Relaxed structures: monolayer SnSe on TiC(100)

The learned potential PET-MAD placed the sheet on the contact. DFT then relaxed the sheet and the contact's outer planes.

The sheet on a slab of the contact (C10Se2Sn2Ti10), relaxed in r2SCAN+rVV10:
24
Lattice="4.1631 0 0 0 4.5003 0 0 0 28.3831" pbc="T T F"
C 2.082 0 7.002
C 0 2.25 7.002
Ti 0 0 7.099
Ti 2.082 2.25 7.099
C 0 0 9.178
Ti 2.082 0 9.201
Ti 0 2.25 9.201
C 2.082 2.25 9.178
Ti 0 0 11.347
C 2.082 0 11.345
C 0 2.25 11.345
Ti 2.082 2.25 11.347
C 0 0 13.512
Ti 2.082 0 13.495
Ti 0 2.25 13.495
C 2.082 2.25 13.512
Ti 0 0.006 15.583
Ti 2.082 2.249 15.635
C 0 2.244 15.683
C 2.082 4.488 15.696
Sn 0.002 3.888 18.437
Se 2.084 2.097 18.703
Se 0.002 4.369 21.144
Sn 2.084 1.711 21.406

The sheet on a slab of the contact (C12Se2Sn2Ti12), relaxed in r2SCAN+rVV10:
28
Lattice="4.1631 0 0 0 4.5003 0 0 0 30.557" pbc="T T F"
C 0 0 7.005
C 2.082 2.25 7.005
Ti 2.082 0 7.107
Ti 0 2.25 7.107
Ti 0 0 9.209
C 2.082 0 9.184
C 0 2.25 9.184
Ti 2.082 2.25 9.209
C 0 0 11.343
C 2.082 2.25 11.343
Ti 2.082 0 11.357
Ti 0 2.25 11.357
Ti 0 0 13.506
C 2.082 0 13.517
C 0 2.25 13.517
Ti 2.082 2.25 13.506
C 0 0 15.675
Ti 2.082 0 15.655
Ti 0 2.25 15.655
C 2.082 2.25 15.675
Ti 2.082 2.254 17.746
Ti 0 4.498 17.792
C 0 2.241 17.859
C 2.082 4.496 17.852
Sn 2.084 1.643 20.607
Se 0.003 4.35 20.872
Se 2.084 2.123 23.312
Sn 0.003 3.966 23.574
